Relaxed structures: Cmcm ScGe2(010) on R-3m MgCN2(11-20)

7 cells of ScGe2(010) on 4 of MgCN2(11-20), with [20-1] along [4-40-1]; the film is strained by +3.0% and +0.3% in the plane and −1.5% along its normal. The learned potential PET-MAD placed the film on the substrate, for up to three pairs of terminations. DFT then relaxed up to 6 Å on each side of the interface, with the rest of the substrate held and the rest of the film rigid, and the same atoms of each slab alone.

The interface (48 C, 56 Ge, 48 Mg, 96 N and 28 Sc atoms), relaxed in r2SCAN+rVV10:
276
Lattice="-7.1407 5.2188 0 -5.9752 -10.4377 0 0 0 46.08" pbc="T T F"
N -11.613 -5.873 6.691
N -6.549 -5.873 6.691
C -10.577 -5.22 6.659
C -5.513 -5.22 6.659
N -9.543 -4.566 6.688
N -4.478 -4.566 6.688
N -8.626 -0.654 6.691
N -3.561 -0.654 6.691
C -7.59 -0.001 6.659
C -2.525 -0.001 6.659
N -6.555 0.653 6.688
N -1.491 0.653 6.688
Mg -7.006 -7.828 6.945
Mg -9.082 -2.609 6.945
Mg -4.018 -2.609 6.945
Mg -6.095 2.61 6.945
Mg -13.108 -5.219 8.216
Mg -8.044 -5.219 8.216
Mg -10.121 0 8.216
Mg -5.056 0 8.216
N -5.581 -8.343 8.373
N -8.441 -7.315 8.367
N -7.658 -3.125 8.373
N -2.594 -3.125 8.373
C -11.619 -2.611 8.365
C -6.555 -2.611 8.365
N -10.517 -2.096 8.367
N -5.453 -2.096 8.367
N -4.67 2.094 8.373
C -8.631 2.608 8.365
C -3.567 2.608 8.365
N -7.529 3.123 8.367
Mg -7.009 -7.827 10.006
N -11.714 -5.688 9.955
N -6.65 -5.688 9.955
C -10.585 -5.219 9.957
C -5.521 -5.219 9.957
N -9.456 -4.751 9.956
N -4.392 -4.751 9.956
Mg -9.086 -2.608 10.006
Mg -4.021 -2.608 10.006
N -8.726 -0.469 9.955
N -3.662 -0.469 9.955
C -7.597 0 9.957
C -2.533 0 9.957
N -6.468 0.468 9.956
N -1.404 0.468 9.956
Mg -6.098 2.611 10.006
N -5.62 -8.281 11.589
C -4.481 -7.828 11.589
N -8.407 -7.375 11.589
Mg -8.052 -5.219 11.589
Mg -2.988 -5.219 11.589
N -7.697 -3.063 11.589
N -2.632 -3.063 11.589
C -6.558 -2.609 11.589
C -1.494 -2.609 11.589
N -10.483 -2.156 11.589
N -5.419 -2.156 11.589
Mg -5.064 0 11.589
Mg 0 0 11.589
N -4.709 2.156 11.589
C -3.57 2.609 11.589
N -7.496 3.062 11.589
Mg -7.013 -7.828 13.21
N -11.723 -5.672 13.21
N -6.658 -5.672 13.21
C -10.584 -5.219 13.21
C -5.52 -5.219 13.21
N -9.445 -4.766 13.21
N -4.381 -4.766 13.21
Mg -9.09 -2.609 13.21
Mg -4.026 -2.609 13.21
N -8.735 -0.453 13.21
N -3.671 -0.453 13.21
C -7.596 0 13.21
C -2.532 0 13.21
N -6.458 0.453 13.21
N -1.393 0.453 13.21
Mg -6.103 2.609 13.21
N -5.62 -8.281 14.832
C -4.481 -7.828 14.832
N -8.407 -7.375 14.832
Mg -8.052 -5.219 14.832
Mg -2.988 -5.219 14.832
N -7.697 -3.063 14.832
N -2.632 -3.063 14.832
C -6.558 -2.609 14.832
C -1.494 -2.609 14.832
N -10.483 -2.156 14.832
N -5.419 -2.156 14.832
Mg -5.064 0 14.832
Mg 0 0 14.832
N -4.709 2.156 14.832
C -3.57 2.609 14.832
N -7.496 3.062 14.832
Mg -7.013 -7.828 16.453
N -11.723 -5.672 16.453
N -6.658 -5.672 16.453
C -10.584 -5.219 16.453
C -5.52 -5.219 16.453
N -9.445 -4.766 16.453
N -4.381 -4.766 16.453
Mg -9.09 -2.609 16.453
Mg -4.026 -2.609 16.453
N -8.735 -0.453 16.453
N -3.671 -0.453 16.453
C -7.596 0 16.453
C -2.532 0 16.453
N -6.458 0.453 16.453
N -1.393 0.453 16.453
Mg -6.103 2.609 16.453
N -5.62 -8.281 18.075
C -4.481 -7.828 18.075
N -8.407 -7.375 18.075
Mg -8.052 -5.219 18.075
Mg -2.988 -5.219 18.075
N -7.697 -3.063 18.075
N -2.632 -3.063 18.075
C -6.558 -2.609 18.075
C -1.494 -2.609 18.075
N -10.483 -2.156 18.075
N -5.419 -2.156 18.075
Mg -5.064 0 18.075
Mg 0 0 18.075
N -4.709 2.156 18.075
C -3.57 2.609 18.075
N -7.496 3.062 18.075
Mg -7.014 -7.829 19.667
N -11.718 -5.677 19.687
N -6.64 -5.671 19.658
C -10.584 -5.219 19.687
C -5.508 -5.213 19.706
N -9.451 -4.761 19.687
Mg -9.083 -2.607 19.715
N -3.68 -0.46 19.748
N -8.737 -0.443 19.726
C -7.598 0.001 19.725
C -2.543 -0.006 19.703
N -6.458 0.446 19.724
N -1.411 0.45 19.659
Mg -6.112 2.608 19.715
N -4.372 -4.756 19.752
Mg -4.027 -2.608 19.769
N -5.595 -8.271 21.247
N -8.432 -7.388 21.248
Mg -5.976 -10.409 21.267
Mg -8.05 -5.251 21.266
N -7.667 -3.108 21.303
C -11.595 -2.613 21.306
C -3.599 2.614 21.306
N -7.529 3.104 21.306
C -6.546 -2.626 21.379
C -1.512 -2.591 21.39
N -10.455 -2.175 21.371
Mg -10.103 -0.015 21.375
Mg -5.092 0.021 21.369
N -4.741 2.179 21.368
N -2.637 -3.069 21.476
N -5.423 -2.142 21.458
Mg -7.011 -7.829 22.845
N -6.632 -5.718 22.825
N -1.411 0.498 22.826
N -11.756 -5.574 22.947
C -10.585 -5.223 22.945
C -5.516 -5.25 22.924
N -9.414 -4.872 22.943
C -2.532 0.04 22.914
N -4.388 -4.779 23.034
Mg -8.96 -2.749 23.013
N -8.66 -0.615 23.017
N -3.665 -0.421 23.014
C -7.598 -0.004 23.038
N -6.536 0.607 23.024
Mg -6.234 2.741 23.017
Mg -4.046 -2.593 23.165
Mg -6.052 -10.361 24.486
N -5.716 -8.233 24.472
C -9.503 -7.667 24.483
N -8.305 -7.43 24.472
Mg -7.98 -5.307 24.486
N -7.299 -3.336 24.502
C -11.659 -2.779 24.486
N -10.453 -2.534 24.537
Mg -10.237 -0.378 24.485
Mg -4.957 0.36 24.485
N -4.732 2.525 24.534
N -7.908 3.325 24.508
C -6.447 -2.463 24.632
C -8.719 2.417 24.672
N -5.542 -1.645 24.782
N -2.438 -3.656 24.869
Sc -7.005 -7.832 26.533
Sc -10.214 -3.215 26.82
Sc -4.956 3.207 26.821
Sc -6.358 -3.958 26.947
Sc -1.671 -1.262 26.949
Ge -4.738 -6.18 27.148
Sc -9.51 0.54 27.148
Ge -8.667 -5.542 27.189
Ge -12.478 -4.9 27.186
Sc -5.655 -0.536 27.166
Ge -3.291 0.958 27.15
Ge -8.037 -1.767 27.42
Ge -7.128 1.766 27.434
Ge -4.015 -2.609 27.59
Ge -5.067 -8.186 28.919
Ge -8.934 -7.472 28.922
Ge -8.31 -3.757 29.061
Ge -6.858 3.759 29.068
Ge -4.394 -4.533 29.189
Ge -3.632 -0.688 29.196
Ge -7.585 -0.003 29.273
Sc -6.685 -5.994 29.67
Sc -10.57 -5.22 29.682
Sc -9.922 -1.505 29.724
Sc -1.341 0.774 29.672
Sc -5.245 1.505 29.726
Sc -2.044 -2.957 29.767
Sc -5.982 -2.264 29.767
Ge -7.007 -7.827 31.908
Ge -4.695 -6.342 31.881
Ge -8.609 -5.597 31.881
Ge -12.523 -4.851 31.881
Ge -6.32 -4.099 31.908
Ge -10.234 -3.354 31.908
Ge -4.008 -2.614 31.881
Ge -7.922 -1.869 31.881
Ge -1.719 -1.117 31.908
Ge -5.633 -0.372 31.908
Ge -9.547 0.374 31.908
Ge -3.321 1.113 31.881
Ge -7.235 1.859 31.881
Ge -4.946 3.356 31.908
Sc -5.048 -8.198 34.086
Sc -8.961 -7.452 34.086
Sc -4.36 -4.47 34.086
Sc -8.274 -3.724 34.086
Sc -3.673 -0.742 34.086
Sc -7.587 0.003 34.086
Sc -6.9 3.731 34.086
Ge -6.66 -5.96 34.73
Ge -10.574 -5.214 34.73
Ge -2.059 -2.978 34.73
Ge -5.973 -2.232 34.73
Ge -9.887 -1.486 34.73
Ge -1.372 0.75 34.73
Ge -5.286 1.496 34.73
Ge -7.002 -7.824 36.48
Ge -6.314 -4.097 36.48
Ge -10.228 -3.351 36.48
Ge -1.713 -1.114 36.48
Ge -5.627 -0.369 36.48
Ge -9.541 0.377 36.48
Ge -4.94 3.359 36.48
Sc -4.702 -6.333 36.967
Sc -8.616 -5.588 36.967
Sc -12.53 -4.842 36.967
Sc -4.015 -2.606 36.967
Sc -7.929 -1.86 36.967
Sc -3.328 1.122 36.967
Sc -7.242 1.868 36.967
Ge -5.046 -8.188 39.22
Ge -8.96 -7.442 39.22
Ge -6.664 -5.968 39.203
Ge -10.578 -5.222 39.203
Ge -4.359 -4.46 39.22
Ge -8.273 -3.714 39.22
Ge -2.063 -2.985 39.203
Ge -5.977 -2.24 39.203
Ge -9.891 -1.494 39.203
Ge -3.672 -0.732 39.22
Ge -7.586 0.013 39.22
Ge -1.376 0.742 39.203
Ge -5.29 1.488 39.203
Ge -6.899 3.741 39.22

The strained slab of Cmcm ScGe2(010) alone (56 Ge and 28 Sc atoms), relaxed in r2SCAN+rVV10:
84
Lattice="-7.1407 5.2188 0 -5.9752 -10.4377 0 0 0 25.6" pbc="T T F"
Sc -7.008 -7.832 6.733
Sc -6.321 -4.104 6.733
Sc -10.235 -3.359 6.733
Sc -1.72 -1.122 6.733
Sc -5.634 -0.376 6.733
Sc -9.548 0.369 6.733
Sc -4.947 3.352 6.733
Ge -4.708 -6.341 6.949
Ge -8.622 -5.595 6.949
Ge -12.536 -4.85 6.949
Ge -4.021 -2.613 6.949
Ge -7.934 -1.868 6.949
Ge -3.333 1.115 6.949
Ge -7.247 1.86 6.949
Ge -5.051 -8.204 8.804
Ge -8.965 -7.459 8.804
Ge -4.364 -4.477 8.804
Ge -8.278 -3.731 8.804
Ge -3.677 -0.749 8.804
Ge -7.591 -0.003 8.804
Ge -6.904 3.724 8.804
Sc -6.665 -5.968 9.407
Sc -10.578 -5.222 9.407
Sc -2.063 -2.986 9.407
Sc -5.977 -2.24 9.407
Sc -9.891 -1.495 9.407
Sc -1.376 0.742 9.407
Sc -5.29 1.488 9.407
Ge -7.014 -7.83 11.594
Ge -4.702 -6.346 11.566
Ge -8.616 -5.6 11.566
Ge -12.53 -4.855 11.566
Ge -6.327 -4.103 11.594
Ge -10.241 -3.357 11.594
Ge -4.015 -2.618 11.566
Ge -7.928 -1.872 11.566
Ge -1.726 -1.121 11.594
Ge -5.64 -0.375 11.594
Ge -9.554 0.371 11.594
Ge -3.328 1.11 11.566
Ge -7.241 1.855 11.566
Ge -4.953 3.353 11.594
Sc -5.054 -8.201 13.771
Sc -8.968 -7.456 13.771
Sc -4.367 -4.474 13.771
Sc -8.281 -3.728 13.771
Sc -3.68 -0.746 13.771
Sc -7.594 0 13.771
Sc -6.907 3.728 13.771
Ge -6.667 -5.963 14.415
Ge -10.581 -5.218 14.415
Ge -2.066 -2.981 14.415
Ge -5.979 -2.236 14.415
Ge -9.893 -1.49 14.415
Ge -1.379 0.747 14.415
Ge -5.292 1.492 14.415
Ge -7.008 -7.828 16.166
Ge -6.321 -4.1 16.166
Ge -10.235 -3.355 16.166
Ge -1.72 -1.118 16.166
Ge -5.634 -0.372 16.166
Ge -9.548 0.373 16.166
Ge -4.947 3.355 16.166
Sc -4.709 -6.337 16.652
Sc -8.623 -5.591 16.652
Sc -12.537 -4.846 16.652
Sc -4.022 -2.609 16.652
Sc -7.936 -1.864 16.652
Sc -3.335 1.119 16.652
Sc -7.248 1.864 16.652
Ge -5.053 -8.191 18.905
Ge -8.967 -7.446 18.905
Ge -6.671 -5.971 18.889
Ge -10.585 -5.226 18.889
Ge -4.366 -4.463 18.905
Ge -8.28 -3.718 18.905
Ge -2.07 -2.989 18.889
Ge -5.984 -2.243 18.889
Ge -9.898 -1.498 18.889
Ge -3.679 -0.736 18.905
Ge -7.593 0.01 18.905
Ge -1.383 0.739 18.889
Ge -5.297 1.484 18.889
Ge -6.905 3.738 18.905

The interface (48 C, 56 Ge, 48 Mg, 96 N and 28 Sc atoms), relaxed in r2SCAN+rVV10:
276
Lattice="-7.1407 5.2188 0 -5.9752 -10.4377 0 0 0 46.08" pbc="T T F"
C -10.577 -5.22 6.633
C -5.513 -5.22 6.633
C -7.59 -0.001 6.633
C -2.525 -0.001 6.633
N -11.613 -5.873 6.665
N -6.549 -5.873 6.665
N -9.543 -4.566 6.662
N -4.478 -4.566 6.662
N -8.626 -0.654 6.665
N -3.561 -0.654 6.665
N -6.555 0.653 6.662
N -1.491 0.653 6.662
Mg -7.006 -7.828 6.919
Mg -9.082 -2.609 6.919
Mg -4.018 -2.609 6.919
Mg -6.095 2.61 6.919
Mg -13.108 -5.219 8.19
Mg -8.044 -5.219 8.19
Mg -10.121 0 8.19
Mg -5.056 0 8.19
N -5.581 -8.343 8.347
N -8.441 -7.315 8.341
N -7.658 -3.125 8.347
N -2.594 -3.125 8.347
C -11.619 -2.611 8.339
C -6.555 -2.611 8.339
N -10.517 -2.096 8.341
N -5.453 -2.096 8.341
N -4.67 2.094 8.347
C -8.631 2.608 8.339
C -3.567 2.608 8.339
N -7.529 3.123 8.341
N -11.714 -5.688 9.929
N -6.65 -5.688 9.929
C -10.585 -5.219 9.931
C -5.521 -5.219 9.931
N -9.456 -4.751 9.93
N -4.392 -4.751 9.93
N -8.726 -0.469 9.929
N -3.662 -0.469 9.929
C -7.597 0 9.931
C -2.533 0 9.931
N -6.468 0.468 9.93
N -1.404 0.468 9.93
Mg -7.009 -7.827 9.98
Mg -9.086 -2.608 9.98
Mg -4.021 -2.608 9.98
Mg -6.098 2.611 9.98
N -5.62 -8.281 11.563
C -4.481 -7.828 11.563
N -8.407 -7.375 11.563
Mg -8.052 -5.219 11.563
Mg -2.988 -5.219 11.563
N -7.697 -3.063 11.563
N -2.632 -3.063 11.563
C -6.558 -2.609 11.563
C -1.494 -2.609 11.563
N -10.483 -2.156 11.563
N -5.419 -2.156 11.563
Mg -5.064 0 11.563
Mg 0 0 11.563
N -4.709 2.156 11.563
C -3.57 2.609 11.563
N -7.496 3.062 11.563
Mg -7.013 -7.828 13.184
N -11.723 -5.672 13.184
N -6.658 -5.672 13.184
C -10.584 -5.219 13.184
C -5.52 -5.219 13.184
N -9.445 -4.766 13.184
N -4.381 -4.766 13.184
Mg -9.09 -2.609 13.184
Mg -4.026 -2.609 13.184
N -8.735 -0.453 13.184
N -3.671 -0.453 13.184
C -7.596 0 13.184
C -2.532 0 13.184
N -6.458 0.453 13.184
N -1.393 0.453 13.184
Mg -6.103 2.609 13.184
N -5.62 -8.281 14.806
C -4.481 -7.828 14.806
N -8.407 -7.375 14.806
Mg -8.052 -5.219 14.806
Mg -2.988 -5.219 14.806
N -7.697 -3.063 14.806
N -2.632 -3.063 14.806
C -6.558 -2.609 14.806
C -1.494 -2.609 14.806
N -10.483 -2.156 14.806
N -5.419 -2.156 14.806
Mg -5.064 0 14.806
Mg 0 0 14.806
N -4.709 2.156 14.806
C -3.57 2.609 14.806
N -7.496 3.062 14.806
Mg -7.013 -7.828 16.427
N -11.723 -5.672 16.427
N -6.658 -5.672 16.427
C -10.584 -5.219 16.427
C -5.52 -5.219 16.427
N -9.445 -4.766 16.427
N -4.381 -4.766 16.427
Mg -9.09 -2.609 16.427
Mg -4.026 -2.609 16.427
N -8.735 -0.453 16.427
N -3.671 -0.453 16.427
C -7.596 0 16.427
C -2.532 0 16.427
N -6.458 0.453 16.427
N -1.393 0.453 16.427
Mg -6.103 2.609 16.427
N -5.62 -8.281 18.049
C -4.481 -7.828 18.049
N -8.407 -7.375 18.049
Mg -8.052 -5.219 18.049
Mg -2.988 -5.219 18.049
N -7.697 -3.063 18.049
N -2.632 -3.063 18.049
C -6.558 -2.609 18.049
C -1.494 -2.609 18.049
N -10.483 -2.156 18.049
N -5.419 -2.156 18.049
Mg -5.064 0 18.049
Mg 0 0 18.049
N -4.709 2.156 18.049
C -3.57 2.609 18.049
N -7.496 3.062 18.049
N -3.655 -0.442 19.637
Mg -6.996 -7.82 19.687
N -11.719 -5.662 19.671
N -6.649 -5.664 19.658
C -10.583 -5.211 19.682
C -5.511 -5.218 19.672
N -9.447 -4.758 19.694
N -4.373 -4.771 19.688
Mg -9.085 -2.604 19.694
Mg -4.013 -2.602 19.664
N -8.727 -0.457 19.673
C -7.594 0.003 19.677
C -2.52 0.008 19.67
N -6.464 0.467 19.68
N -1.382 0.457 19.704
Mg -6.099 2.624 19.677
N -2.588 -3.051 21.235
N -4.666 2.182 21.217
N -5.572 -8.265 21.293
C -9.505 -7.805 21.27
N -8.371 -7.353 21.324
Mg -13.085 -5.195 21.307
Mg -8.021 -5.197 21.291
N -7.66 -3.046 21.268
C -11.58 -2.59 21.349
C -6.529 -2.584 21.273
N -5.398 -2.118 21.277
Mg -10.091 0.019 21.293
Mg -5.029 0.037 21.263
C -8.6 2.629 21.311
N -10.446 -2.132 21.412
N -7.468 3.091 21.394
N -3.566 -0.408 22.824
N -11.66 -5.668 22.929
N -6.57 -5.638 22.876
C -10.54 -5.177 22.945
C -5.445 -5.175 22.907
N -4.313 -4.713 22.938
Mg -3.997 -2.534 22.908
C -2.44 0.049 22.911
C -7.541 0.052 22.947
N -6.432 0.558 22.939
Mg -5.949 2.647 22.937
Mg -6.937 -7.772 22.987
N -9.426 -4.682 22.96
Mg -8.953 -2.576 23.004
N -8.657 -0.451 22.951
N -1.305 0.501 23.001
N -2.371 -3.034 24.21
N -4.449 2.098 24.288
N -5.317 -8.291 24.416
C -9.363 -7.75 24.397
N -7.48 -3.152 24.415
C -6.428 -2.531 24.424
N -5.37 -1.919 24.422
Mg -4.949 0.096 24.433
N -8.291 -7.171 24.512
Mg -12.985 -5.116 24.51
Mg -7.973 -5.147 24.471
Mg -10.039 0.138 24.453
C -8.5 2.725 24.537
C -11.427 -2.528 24.687
N -10.329 -1.964 24.941
N -7.43 3.253 24.935
Ge -10.535 -5.679 26.586
Ge -2.187 0.559 26.646
Ge -4.651 -4.517 26.651
Ge -9.735 -2.085 26.907
Ge -7.288 2.801 26.91
Ge -7.969 -0.322 27.158
Ge -5.504 0.999 27.211
Ge -8.655 -4.284 27.334
Ge -4.017 -1.19 27.384
Ge -9.455 -7.832 27.549
Ge -2.408 -3.454 27.468
Ge -6.09 -2.701 27.545
Ge -12.938 -5.095 27.643
Ge -5.162 -6.805 27.695
Sc -7.433 -8.281 29.347
Sc -10.714 -3.83 29.272
Sc -6.789 -4.533 29.437
Sc -2.176 -1.437 29.42
Sc -6.151 -0.738 29.431
Sc -10.024 -0.072 29.386
Sc -5.481 2.938 29.399
Ge -9.083 -6.037 30.053
Ge -4.489 -3.001 30.068
Ge -8.451 -2.291 30.054
Ge -3.809 0.735 30.086
Ge -7.768 1.49 30.088
Ge -5.15 -6.767 30.192
Ge -12.986 -5.257 30.202
Ge -5.519 -8.609 31.794
Ge -9.433 -7.863 31.794
Ge -4.832 -4.881 31.794
Ge -8.746 -4.136 31.794
Ge -4.145 -1.153 31.794
Ge -8.059 -0.408 31.794
Ge -7.372 3.32 31.794
Sc -7.132 -6.371 32.442
Sc -11.046 -5.626 32.442
Sc -2.531 -3.389 32.442
Sc -6.444 -2.644 32.442
Sc -10.358 -1.898 32.442
Sc -1.843 0.339 32.442
Sc -5.757 1.084 32.442
Ge -7.482 -8.238 34.646
Ge -5.17 -6.753 34.619
Ge -9.084 -6.008 34.619
Ge -12.998 -5.262 34.619
Ge -6.795 -4.51 34.646
Ge -10.709 -3.765 34.646
Ge -4.483 -3.025 34.619
Ge -8.397 -2.28 34.619
Ge -2.194 -1.528 34.646
Ge -6.108 -0.783 34.646
Ge -10.022 -0.037 34.646
Ge -3.796 0.702 34.619
Ge -7.71 1.448 34.619
Ge -5.421 2.945 34.646
Sc -5.522 -8.613 36.781
Sc -9.436 -7.867 36.781
Sc -4.835 -4.885 36.781
Sc -8.749 -4.14 36.781
Sc -4.148 -1.157 36.781
Sc -8.062 -0.412 36.781
Sc -7.375 3.316 36.781
Ge -7.136 -6.373 37.514
Ge -11.049 -5.628 37.514
Ge -2.534 -3.391 37.514
Ge -6.448 -2.646 37.514
Ge -10.362 -1.9 37.514
Ge -1.847 0.337 37.514
Ge -5.761 1.082 37.514
Ge -7.477 -8.239 39.353
Ge -6.79 -4.511 39.353
Ge -10.704 -3.765 39.353
Ge -2.189 -1.529 39.353
Ge -6.103 -0.783 39.353
Ge -10.017 -0.038 39.353
Ge -5.416 2.945 39.353
Sc -5.178 -6.745 39.517
Sc -9.092 -5.999 39.517
Sc -13.006 -5.254 39.517
Sc -4.491 -3.017 39.517
Sc -8.405 -2.272 39.517
Sc -3.804 0.71 39.517
Sc -7.718 1.456 39.517

The strained slab of Cmcm ScGe2(010) alone (56 Ge and 28 Sc atoms), relaxed in r2SCAN+rVV10:
84
Lattice="-7.1407 5.2188 0 -5.9752 -10.4377 0 0 0 26.88" pbc="T T F"
Ge -7.402 2.654 6.705
Ge -10.578 -5.777 6.794
Ge -4.454 -4.602 6.784
Ge -2.138 0.596 6.763
Ge -2.348 -3.564 7.722
Ge -4.078 -0.795 7.723
Ge -5.619 1.159 7.777
Ge -9.448 -7.82 7.871
Ge -8.787 -4.519 7.935
Ge -9.704 -2.162 7.862
Ge -8.014 -0.319 7.947
Ge -5.065 -6.79 8.04
Ge -5.642 -2.742 7.959
Ge -7.03 4.937 7.986
Sc -7.439 -8.24 9.721
Sc -2.186 -1.534 9.732
Sc -6.739 -4.469 9.789
Sc -10.785 -3.788 9.845
Sc -5.454 2.992 9.839
Sc -6.09 -0.777 9.907
Sc -10.074 -0.021 9.881
Ge -9.063 -5.99 10.413
Ge -4.461 -2.998 10.525
Ge -8.436 -2.261 10.475
Ge -3.765 0.736 10.473
Ge -7.729 1.477 10.494
Ge -5.207 -6.735 10.594
Ge -13.06 -5.243 10.566
Ge -5.501 -8.599 12.2
Ge -9.415 -7.853 12.2
Ge -4.814 -4.871 12.2
Ge -8.727 -4.126 12.2
Ge -4.126 -1.143 12.2
Ge -8.04 -0.398 12.2
Ge -7.353 3.33 12.2
Sc -7.113 -6.361 12.849
Sc -11.027 -5.616 12.849
Sc -2.512 -3.379 12.849
Sc -6.426 -2.633 12.849
Sc -10.34 -1.888 12.849
Sc -1.825 0.349 12.849
Sc -5.739 1.094 12.849
Ge -5.151 -6.743 15.025
Ge -9.065 -5.997 15.025
Ge -12.979 -5.252 15.025
Ge -4.464 -3.015 15.025
Ge -8.378 -2.27 15.025
Ge -3.777 0.713 15.025
Ge -7.691 1.458 15.025
Ge -7.464 -8.228 15.052
Ge -6.777 -4.5 15.052
Ge -10.691 -3.755 15.052
Ge -2.176 -1.518 15.052
Ge -6.09 -0.772 15.052
Ge -10.004 -0.027 15.052
Ge -5.402 2.955 15.052
Sc -5.503 -8.603 17.187
Sc -9.417 -7.857 17.187
Sc -4.816 -4.875 17.187
Sc -8.73 -4.129 17.187
Sc -4.129 -1.147 17.187
Sc -8.043 -0.402 17.187
Sc -7.356 3.326 17.187
Ge -7.117 -6.363 17.92
Ge -11.031 -5.618 17.92
Ge -2.516 -3.381 17.92
Ge -6.43 -2.635 17.92
Ge -10.344 -1.89 17.92
Ge -1.829 0.347 17.92
Ge -5.743 1.092 17.92
Ge -7.459 -8.229 19.76
Ge -6.772 -4.501 19.76
Ge -10.686 -3.755 19.76
Ge -2.171 -1.519 19.76
Ge -6.085 -0.773 19.76
Ge -9.999 -0.028 19.76
Ge -5.398 2.955 19.76
Sc -5.16 -6.735 19.924
Sc -9.074 -5.989 19.924
Sc -12.988 -5.244 19.924
Sc -4.473 -3.007 19.924
Sc -8.387 -2.261 19.924
Sc -3.786 0.721 19.924
Sc -7.7 1.466 19.924
